Relaxed structures from a DFT study of the reaction BH3(g) → BH2* + H* (dissociative adsorption; BH2 goes to the Ge atom and H to the Sn atom) at neighbouring atoms of two dimers in one row (bare Ge and bare Sn) on clean Ge(001)-2×1

They can include metastable forms and reference structures, such as a clean host or a free molecule. Learned potentials proposed many of the starting structures, and made any amorphous part.

A slab (BGe111H35Sn), relaxed in r2SCAN+rVV10 with the first 64 atoms held:
148
Lattice="16.001 0 0 0 16.001 0 0 0 25" pbc="T T F"
H 2 0.829 6
H 6 0.829 6
H 10.001 0.829 6
H 14.001 0.829 6
H 2 3.171 6
H 6 3.171 6
H 10.001 3.171 6
H 14.001 3.171 6
H 2 4.829 6
H 6 4.829 6
H 10.001 4.829 6
H 14.001 4.829 6
H 2 7.171 6
H 6 7.171 6
H 10.001 7.171 6
H 14.001 7.171 6
H 2 8.83 6
H 6 8.83 6
H 10.001 8.83 6
H 14.001 8.83 6
H 2 11.172 6
H 6 11.172 6
H 10.001 11.172 6
H 14.001 11.172 6
H 2 12.83 6
H 6 12.83 6
H 10.001 12.83 6
H 14.001 12.83 6
H 2 15.172 6
H 6 15.172 6
H 10.001 15.172 6
H 14.001 15.172 6
Ge 2 2 7
Ge 6 2 7
Ge 10.001 2 7
Ge 14.001 2 7
Ge 2 6 7
Ge 6 6 7
Ge 10.001 6 7
Ge 14.001 6 7
Ge 2 10.001 7
Ge 6 10.001 7
Ge 10.001 10.001 7
Ge 14.001 10.001 7
Ge 2 14.001 7
Ge 6 14.001 7
Ge 10.001 14.001 7
Ge 14.001 14.001 7
Ge 0 2 8.414
Ge 4 2 8.414
Ge 8.001 2 8.414
Ge 12.001 2 8.414
Ge 0 6 8.414
Ge 4 6 8.414
Ge 8.001 6 8.414
Ge 12.001 6 8.414
Ge 0 10.001 8.414
Ge 4 10.001 8.414
Ge 8.001 10.001 8.414
Ge 12.001 10.001 8.414
Ge 0 14.001 8.414
Ge 4 14.001 8.414
Ge 8.001 14.001 8.414
Ge 12.001 14.001 8.414
Ge 4.06 0.003 9.82
Ge 7.994 -0.001 9.831
Ge 12.055 -0.001 9.83
Ge 15.987 0.002 9.824
Ge 4.013 4.001 9.824
Ge 7.933 3.997 9.818
Ge 12.021 3.993 9.812
Ge 15.941 4 9.823
Ge 4.064 7.999 9.827
Ge 7.993 8.002 9.832
Ge 12.038 8.002 9.835
Ge 15.988 8 9.825
Ge 4.02 12 9.827
Ge 7.938 12.005 9.821
Ge 12.021 12.005 9.814
Ge 15.944 12.001 9.821
Ge 2.031 0.002 11.144
Ge 1.969 4.001 11.146
Ge 9.977 3.981 11.113
Ge 2.032 8.001 11.147
Ge 1.972 12.001 11.144
Ge 9.981 12.005 11.122
Ge 10.017 8.01 11.192
Ge 10.033 15.982 11.176
Ge 6.025 0.007 11.319
Ge 14.029 0.004 11.326
Ge 5.969 4.006 11.329
Ge 13.971 3.996 11.323
Ge 6.033 7.998 11.334
Ge 14.02 7.998 11.319
Ge 5.976 12.001 11.337
Ge 13.974 12.005 11.32
Ge 1.998 2.001 12.535
Ge 9.992 2.005 12.537
Ge 1.999 6 12.537
Ge 9.967 5.952 12.508
Ge 2 10.002 12.536
Ge 9.958 10.055 12.542
Ge 2.001 14.001 12.531
Ge 9.995 13.963 12.555
Ge 5.995 2.005 12.785
Ge 14 2.003 12.791
Ge 6.011 5.995 12.803
Ge 14.008 5.997 12.779
Ge 6.009 9.997 12.798
Ge 14.014 9.999 12.771
Ge 5.996 14.017 12.779
Ge 14.008 14.005 12.782
Ge 3.911 1.876 14.128
Ge 11.909 1.873 14.13
Ge 0.085 2.129 14.13
Ge 8.071 2.166 14.136
Ge 8.114 5.815 14.12
Ge 0.086 5.869 14.133
Ge 11.895 6.027 14.076
Ge 3.915 6.132 14.131
Ge 3.916 9.873 14.127
Ge 11.913 9.981 14.079
Ge 0.086 10.13 14.13
Ge 8.086 10.146 14.146
Ge 0.09 13.872 14.124
Ge 8.067 13.923 14.13
Ge 3.914 14.136 14.124
Ge 11.93 14.132 14.127
Ge 0.986 0 14.914
Ge 8.99 0.045 14.872
Ge 3.012 4.005 14.917
Ge 0.984 8 14.916
Ge 3.017 12.004 14.911
Ge 10.971 3.958 14.976
Ge 8.85 7.98 14.985
Ge 11.073 12.05 15.034
Ge 11.318 8.003 15.396
Ge 3.376 0.003 15.739
Ge 11.367 0.003 15.726
Ge 0.621 3.998 15.746
Ge 3.374 8.004 15.743
Ge 0.624 12.005 15.74
Ge 8.575 3.996 15.791
Sn 8.518 12.036 16.046
H 8.717 7.979 16.698
B 10.034 8.002 17.071
H 10.083 9.058 17.633
H 10.108 6.963 17.659

A slab (BGe111H35Sn), relaxed in r2SCAN+rVV10 with the first 64 atoms held:
148
Lattice="16.001 0 0 0 16.001 0 0 0 25" pbc="T T F"
H 2 0.829 6
H 6 0.829 6
H 10.001 0.829 6
H 14.001 0.829 6
H 2 3.171 6
H 6 3.171 6
H 10.001 3.171 6
H 14.001 3.171 6
H 2 4.829 6
H 6 4.829 6
H 10.001 4.829 6
H 14.001 4.829 6
H 2 7.171 6
H 6 7.171 6
H 10.001 7.171 6
H 14.001 7.171 6
H 2 8.83 6
H 6 8.83 6
H 10.001 8.83 6
H 14.001 8.83 6
H 2 11.172 6
H 6 11.172 6
H 10.001 11.172 6
H 14.001 11.172 6
H 2 12.83 6
H 6 12.83 6
H 10.001 12.83 6
H 14.001 12.83 6
H 2 15.172 6
H 6 15.172 6
H 10.001 15.172 6
H 14.001 15.172 6
Ge 2 2 7
Ge 6 2 7
Ge 10.001 2 7
Ge 14.001 2 7
Ge 2 6 7
Ge 6 6 7
Ge 10.001 6 7
Ge 14.001 6 7
Ge 2 10.001 7
Ge 6 10.001 7
Ge 10.001 10.001 7
Ge 14.001 10.001 7
Ge 2 14.001 7
Ge 6 14.001 7
Ge 10.001 14.001 7
Ge 14.001 14.001 7
Ge 0 2 8.414
Ge 4 2 8.414
Ge 8.001 2 8.414
Ge 12.001 2 8.414
Ge 0 6 8.414
Ge 4 6 8.414
Ge 8.001 6 8.414
Ge 12.001 6 8.414
Ge 0 10.001 8.414
Ge 4 10.001 8.414
Ge 8.001 10.001 8.414
Ge 12.001 10.001 8.414
Ge 0 14.001 8.414
Ge 4 14.001 8.414
Ge 8.001 14.001 8.414
Ge 12.001 14.001 8.414
Ge 4.06 0.003 9.818
Ge 7.992 -0.002 9.833
Ge 12.056 -0.002 9.83
Ge 15.987 0.002 9.826
Ge 4.017 4 9.823
Ge 7.941 4.003 9.829
Ge 12.014 3.997 9.822
Ge 15.947 3.999 9.819
Ge 4.061 7.999 9.821
Ge 7.971 8.002 9.822
Ge 12.042 8.002 9.823
Ge 15.993 8 9.823
Ge 4.025 12.001 9.825
Ge 7.946 11.998 9.832
Ge 12.018 12.001 9.821
Ge 15.951 12.003 9.818
Ge 2.032 0.002 11.143
Ge 1.972 4.001 11.144
Ge 2.034 8.001 11.148
Ge 10.01 8.007 11.15
Ge 1.977 12 11.142
Ge 9.98 3.998 11.152
Ge 9.988 11.988 11.156
Ge 10.035 15.98 11.174
Ge 6.022 0.008 11.322
Ge 14.027 0.004 11.329
Ge 5.968 4.011 11.332
Ge 13.977 3.987 11.312
Ge 6.016 7.998 11.333
Ge 14.02 7.999 11.306
Ge 5.976 11.998 11.338
Ge 13.981 12.016 11.311
Ge 1.998 2.001 12.534
Ge 2.001 5.999 12.537
Ge 9.916 6.008 12.53
Ge 2.004 10.004 12.536
Ge 2 14 12.529
Ge 9.986 1.995 12.551
Ge 9.914 9.996 12.556
Ge 9.986 13.968 12.57
Ge 14.043 10.004 12.746
Ge 5.988 2.007 12.783
Ge 14.001 2.004 12.795
Ge 6.009 5.998 12.803
Ge 14.035 5.995 12.752
Ge 6.007 9.996 12.795
Ge 5.991 14.017 12.778
Ge 14.01 14.004 12.788
Ge 3.908 1.877 14.129
Ge 11.913 1.866 14.14
Ge 0.087 2.132 14.131
Ge 8.057 2.165 14.143
Ge 0.09 5.868 14.133
Ge 11.942 5.987 14.078
Ge 3.916 6.136 14.13
Ge 3.919 9.867 14.127
Ge 11.962 10.035 14.086
Ge 0.093 10.133 14.13
Ge 0.092 13.871 14.125
Ge 8.052 13.917 14.141
Ge 3.911 14.134 14.124
Ge 11.932 14.141 14.138
Ge 8.082 5.954 14.156
Ge 8.061 10.005 14.165
Ge 0.988 0.001 14.913
Ge 8.965 0.041 14.883
Ge 10.896 3.943 14.927
Ge 3.014 4.009 14.918
Ge 0.99 8 14.911
Ge 10.903 8.013 14.934
Ge 3.021 11.998 14.912
Ge 10.984 12.073 15.003
Ge 8.456 7.976 15.531
Ge 3.376 0.002 15.741
Ge 11.349 0.004 15.736
Ge 0.619 3.998 15.75
Ge 8.531 4.048 15.744
Ge 0.625 12.005 15.745
Ge 3.378 8.003 15.753
Sn 8.448 11.967 16.014
H 6.617 8.059 17.235
B 7.805 8.054 17.508
H 8.222 9.099 17.947
H 8.204 7.048 18.038

A slab (BGe111H37Sn), relaxed in r2SCAN+rVV10 with the first 64 atoms held:
150
Lattice="16.001 0 0 0 16.001 0 0 0 25" pbc="T T F"
H 2 0.829 6
H 6 0.829 6
H 10.001 0.829 6
H 14.001 0.829 6
H 2 3.171 6
H 6 3.171 6
H 10.001 3.171 6
H 14.001 3.171 6
H 2 4.829 6
H 6 4.829 6
H 10.001 4.829 6
H 14.001 4.829 6
H 2 7.171 6
H 6 7.171 6
H 10.001 7.171 6
H 14.001 7.171 6
H 2 8.83 6
H 6 8.83 6
H 10.001 8.83 6
H 14.001 8.83 6
H 2 11.172 6
H 6 11.172 6
H 10.001 11.172 6
H 14.001 11.172 6
H 2 12.83 6
H 6 12.83 6
H 10.001 12.83 6
H 14.001 12.83 6
H 2 15.172 6
H 6 15.172 6
H 10.001 15.172 6
H 14.001 15.172 6
Ge 2 2 7
Ge 6 2 7
Ge 10.001 2 7
Ge 14.001 2 7
Ge 2 6 7
Ge 6 6 7
Ge 10.001 6 7
Ge 14.001 6 7
Ge 2 10.001 7
Ge 6 10.001 7
Ge 10.001 10.001 7
Ge 14.001 10.001 7
Ge 2 14.001 7
Ge 6 14.001 7
Ge 10.001 14.001 7
Ge 14.001 14.001 7
Ge 0 2 8.414
Ge 4 2 8.414
Ge 8.001 2 8.414
Ge 12.001 2 8.414
Ge 0 6 8.414
Ge 4 6 8.414
Ge 8.001 6 8.414
Ge 12.001 6 8.414
Ge 0 10.001 8.414
Ge 4 10.001 8.414
Ge 8.001 10.001 8.414
Ge 12.001 10.001 8.414
Ge 0 14.001 8.414
Ge 4 14.001 8.414
Ge 8.001 14.001 8.414
Ge 12.001 14.001 8.414
Ge 4.054 0.006 9.813
Ge 7.994 0.004 9.823
Ge 12.064 0.004 9.821
Ge 15.986 0.001 9.824
Ge 4.017 4.001 9.824
Ge 7.942 3.998 9.823
Ge 12.021 3.992 9.815
Ge 15.947 3.998 9.818
Ge 4.056 8 9.82
Ge 7.982 8.002 9.824
Ge 12.039 8.006 9.83
Ge 15.984 8.001 9.825
Ge 4.019 11.999 9.83
Ge 7.956 11.998 9.83
Ge 12.008 11.994 9.832
Ge 15.939 12.001 9.823
Ge 2.031 0.001 11.142
Ge 1.973 4.003 11.145
Ge 9.982 3.986 11.132
Ge 2.029 8.002 11.146
Ge 1.969 12 11.146
Ge 10.038 15.987 11.148
Ge 10.009 8.017 11.166
Ge 9.973 11.969 11.179
Ge 6.02 0.022 11.302
Ge 5.974 4.013 11.33
Ge 13.98 3.988 11.312
Ge 6.02 8.002 11.321
Ge 14.018 8.003 11.32
Ge 5.987 11.995 11.331
Ge 13.972 12.006 11.328
Ge 14.03 15.996 11.328
Ge 2.002 2.001 12.531
Ge 10.004 1.992 12.547
Ge 2.005 6.002 12.537
Ge 9.985 5.983 12.486
Ge 1.999 10.001 12.539
Ge 2.002 14.003 12.533
Ge 10.053 13.99 12.514
Ge 9.986 9.986 12.599
Ge 5.973 14.029 12.745
Ge 5.995 2.01 12.784
Ge 14.01 1.998 12.786
Ge 6.003 6.01 12.794
Ge 14.025 5.988 12.757
Ge 5.989 9.992 12.794
Ge 14.004 9.997 12.783
Ge 13.992 14.006 12.797
Ge 11.918 5.994 14.04
Ge 8.086 14.106 14.003
Ge 11.932 1.847 14.143
Ge 3.912 1.88 14.126
Ge 0.092 2.126 14.127
Ge 8.068 2.201 14.143
Ge 0.088 5.866 14.128
Ge 8.13 5.888 14.057
Ge 3.918 6.141 14.136
Ge 3.911 9.87 14.137
Ge 11.907 9.992 14.103
Ge 0.082 10.13 14.129
Ge 0.085 13.87 14.122
Ge 3.916 14.142 14.129
Ge 11.901 14.093 14.12
Ge 8.056 9.954 14.151
Ge 9.046 0.131 14.903
Ge 10.963 3.935 14.935
Ge 3.015 4.01 14.914
Ge 0.978 7.999 14.913
Ge 3.022 12.007 14.913
Ge 0.989 15.996 14.912
Ge 11.262 7.965 15.337
Ge 8.788 7.787 15.409
Ge 11.431 12.034 15.371
Sn 8.766 12.096 15.527
Ge 3.38 0.01 15.743
Ge 0.623 3.997 15.742
Ge 8.575 4.062 15.732
Ge 0.628 12.004 15.738
Ge 11.421 15.972 15.739
Ge 3.367 8.005 15.753
H 6.5 8.987 16.376
B 7.693 9.078 16.423
H 11.854 7.916 16.756
H 12.063 12.02 16.774
H 8.116 12.305 17.102
H 8.24 9.809 17.188

A slab (BGe111H35Sn), relaxed in r2SCAN+rVV10 with the first 64 atoms held:
148
Lattice="16.001 0 0 0 16.001 0 0 0 25" pbc="T T F"
H 2 0.829 6
H 6 0.829 6
H 10.001 0.829 6
H 14.001 0.829 6
H 2 3.171 6
H 6 3.171 6
H 10.001 3.171 6
H 14.001 3.171 6
H 2 4.829 6
H 6 4.829 6
H 10.001 4.829 6
H 14.001 4.829 6
H 2 7.171 6
H 6 7.171 6
H 10.001 7.171 6
H 14.001 7.171 6
H 2 8.83 6
H 6 8.83 6
H 10.001 8.83 6
H 14.001 8.83 6
H 2 11.172 6
H 6 11.172 6
H 10.001 11.172 6
H 14.001 11.172 6
H 2 12.83 6
H 6 12.83 6
H 10.001 12.83 6
H 14.001 12.83 6
H 2 15.172 6
H 6 15.172 6
H 10.001 15.172 6
H 14.001 15.172 6
Ge 2 2 7
Ge 6 2 7
Ge 10.001 2 7
Ge 14.001 2 7
Ge 2 6 7
Ge 6 6 7
Ge 10.001 6 7
Ge 14.001 6 7
Ge 2 10.001 7
Ge 6 10.001 7
Ge 10.001 10.001 7
Ge 14.001 10.001 7
Ge 2 14.001 7
Ge 6 14.001 7
Ge 10.001 14.001 7
Ge 14.001 14.001 7
Ge 0 2 8.414
Ge 4 2 8.414
Ge 8.001 2 8.414
Ge 12.001 2 8.414
Ge 0 6 8.414
Ge 4 6 8.414
Ge 8.001 6 8.414
Ge 12.001 6 8.414
Ge 0 10.001 8.414
Ge 4 10.001 8.414
Ge 8.001 10.001 8.414
Ge 12.001 10.001 8.414
Ge 0 14.001 8.414
Ge 4 14.001 8.414
Ge 8.001 14.001 8.414
Ge 12.001 14.001 8.414
Ge 4.054 0.006 9.812
Ge 7.992 0.003 9.822
Ge 12.063 0.003 9.821
Ge 15.987 0.002 9.822
Ge 4.016 4 9.823
Ge 7.94 4 9.822
Ge 12.023 3.992 9.814
Ge 15.949 3.998 9.816
Ge 4.057 7.999 9.819
Ge 7.982 8.003 9.828
Ge 12.039 8.007 9.834
Ge 15.985 8 9.823
Ge 4.018 12 9.829
Ge 7.957 11.996 9.836
Ge 12.006 11.992 9.837
Ge 15.939 12.001 9.822
Ge 2.031 0.001 11.141
Ge 1.973 4.003 11.145
Ge 9.983 3.98 11.127
Ge 2.029 8.002 11.145
Ge 1.969 12 11.145
Ge 10.037 15.982 11.146
Ge 10.011 8.012 11.178
Ge 9.977 11.959 11.198
Ge 6.018 0.024 11.301
Ge 5.971 4.013 11.327
Ge 13.983 3.988 11.309
Ge 6.017 8.002 11.322
Ge 14.02 8.002 11.317
Ge 5.983 11.999 11.33
Ge 13.974 12.009 11.327
Ge 14.031 15.999 11.325
Ge 2.002 2.001 12.531
Ge 10.005 1.987 12.539
Ge 2.004 6.002 12.537
Ge 9.976 5.975 12.488
Ge 1.998 10.001 12.537
Ge 2.001 14.003 12.531
Ge 10.044 13.985 12.525
Ge 9.953 9.97 12.64
Ge 5.969 14.033 12.746
Ge 5.995 2.011 12.783
Ge 14.011 2 12.782
Ge 5.999 6.008 12.793
Ge 14.029 5.988 12.753
Ge 5.977 9.997 12.79
Ge 14.013 9.998 12.776
Ge 13.994 14.01 12.793
Ge 11.929 6.01 14.042
Ge 8.073 14.112 14.015
Ge 3.913 1.88 14.126
Ge 11.931 1.861 14.131
Ge 0.091 2.128 14.127
Ge 8.07 2.208 14.134
Ge 0.087 5.865 14.127
Ge 8.121 5.883 14.058
Ge 3.916 6.142 14.136
Ge 3.904 9.872 14.136
Ge 11.933 10.01 14.113
Ge 0.084 10.131 14.126
Ge 0.084 13.873 14.118
Ge 3.912 14.143 14.128
Ge 11.912 14.105 14.123
Ge 8.012 9.972 14.182
Ge 9.047 0.137 14.899
Ge 3.015 4.01 14.913
Ge 10.97 3.952 14.922
Ge 0.974 7.998 14.911
Ge 3.016 12.009 14.912
Ge 0.988 15.998 14.911
Ge 11.277 7.978 15.349
Ge 8.788 7.786 15.405
Ge 11.466 12.047 15.399
Sn 8.78 12.106 15.533
Ge 3.378 0.01 15.744
Ge 0.623 3.997 15.743
Ge 8.583 4.061 15.733
Ge 0.622 12.007 15.736
Ge 11.425 15.99 15.729
Ge 3.363 8.007 15.754
H 6.446 8.903 16.318
B 7.633 9.052 16.386
H 8.122 12.297 17.107
H 8.129 9.796 17.173

A slab (BGe111H35Sn), relaxed in r2SCAN+rVV10 with the first 64 atoms held:
148
Lattice="16.001 0 0 0 16.001 0 0 0 25" pbc="T T F"
H 2 0.829 6
H 6 0.829 6
H 10.001 0.829 6
H 14.001 0.829 6
H 2 3.171 6
H 6 3.171 6
H 10.001 3.171 6
H 14.001 3.171 6
H 2 4.829 6
H 6 4.829 6
H 10.001 4.829 6
H 14.001 4.829 6
H 2 7.171 6
H 6 7.171 6
H 10.001 7.171 6
H 14.001 7.171 6
H 2 8.83 6
H 6 8.83 6
H 10.001 8.83 6
H 14.001 8.83 6
H 2 11.172 6
H 6 11.172 6
H 10.001 11.172 6
H 14.001 11.172 6
H 2 12.83 6
H 6 12.83 6
H 10.001 12.83 6
H 14.001 12.83 6
H 2 15.172 6
H 6 15.172 6
H 10.001 15.172 6
H 14.001 15.172 6
Ge 2 2 7
Ge 6 2 7
Ge 10.001 2 7
Ge 14.001 2 7
Ge 2 6 7
Ge 6 6 7
Ge 10.001 6 7
Ge 14.001 6 7
Ge 2 10.001 7
Ge 6 10.001 7
Ge 10.001 10.001 7
Ge 14.001 10.001 7
Ge 2 14.001 7
Ge 6 14.001 7
Ge 10.001 14.001 7
Ge 14.001 14.001 7
Ge 0 2 8.414
Ge 4 2 8.414
Ge 8.001 2 8.414
Ge 12.001 2 8.414
Ge 0 6 8.414
Ge 4 6 8.414
Ge 8.001 6 8.414
Ge 12.001 6 8.414
Ge 0 10.001 8.414
Ge 4 10.001 8.414
Ge 8.001 10.001 8.414
Ge 12.001 10.001 8.414
Ge 0 14.001 8.414
Ge 4 14.001 8.414
Ge 8.001 14.001 8.414
Ge 12.001 14.001 8.414
Ge 4.06 0.003 9.82
Ge 7.995 0.002 9.83
Ge 12.06 0 9.831
Ge 15.981 0 9.829
Ge 4.011 3.996 9.816
Ge 7.946 4.006 9.832
Ge 12.015 4.004 9.83
Ge 15.951 3.995 9.81
Ge 4.052 7.999 9.814
Ge 7.979 8.001 9.821
Ge 12.052 8.002 9.825
Ge 15.986 8.002 9.818
Ge 4.01 12.005 9.821
Ge 7.961 11.991 9.839
Ge 12.016 11.992 9.841
Ge 15.942 12.006 9.815
Ge 2.031 -0.001 11.141
Ge 1.972 3.996 11.141
Ge 2.026 8.003 11.141
Ge 1.966 12.006 11.142
Ge 9.976 3.996 11.174
Ge 10.017 8.022 11.152
Ge 9.983 12 11.203
Ge 10.034 15.974 11.162
Ge 6.027 0.009 11.318
Ge 5.965 3.987 11.315
Ge 13.991 3.976 11.304
Ge 6.015 7.999 11.31
Ge 14.026 8.014 11.313
Ge 5.974 12.021 11.309
Ge 13.99 12.029 11.322
Ge 14.025 15.985 11.341
Ge 2.002 1.999 12.531
Ge 1.999 6 12.523
Ge 9.974 6.046 12.549
Ge 1.997 10.003 12.529
Ge 1.997 14.004 12.537
Ge 10.007 1.988 12.553
Ge 10.005 9.951 12.613
Ge 10.053 13.995 12.58
Ge 14.053 5.984 12.722
Ge 5.963 10.016 12.738
Ge 6.001 2.001 12.793
Ge 14.01 1.994 12.787
Ge 5.97 5.985 12.753
Ge 14.013 10.019 12.752
Ge 5.995 14.019 12.776
Ge 13.953 14.006 12.828
Ge 11.985 6 14.049
Ge 11.935 1.833 14.147
Ge 3.914 1.87 14.128
Ge 0.093 2.121 14.126
Ge 8.085 2.146 14.145
Ge 0.095 5.866 14.12
Ge 8.038 5.872 14.09
Ge 3.906 6.13 14.115
Ge 3.908 9.883 14.114
Ge 8.011 10.045 14.087
Ge 0.079 10.143 14.114
Ge 11.974 10.19 14.122
Ge 0.07 13.869 14.118
Ge 8.082 14.011 14.102
Ge 3.916 14.139 14.127
Ge 11.882 13.969 14.201
Ge 9.053 0.065 14.924
Ge 10.975 3.941 14.905
Ge 3.011 4 14.909
Ge 0.976 8.01 14.894
Ge 3.013 12.011 14.911
Ge 0.986 15.988 14.912
Ge 8.493 7.965 15.202
Ge 11.474 8.068 15.217
Sn 8.945 12.009 15.597
Ge 3.377 0.003 15.744
Ge 0.621 3.996 15.739
Ge 8.6 4.038 15.704
Ge 3.373 8.006 15.724
Ge 0.618 12.005 15.736
Ge 11.427 15.948 15.725
Ge 11.677 12.033 15.801
B 9.977 7.988 16.613
H 8.034 12.009 17.066
H 9.998 6.921 17.165
H 9.967 9.034 17.204
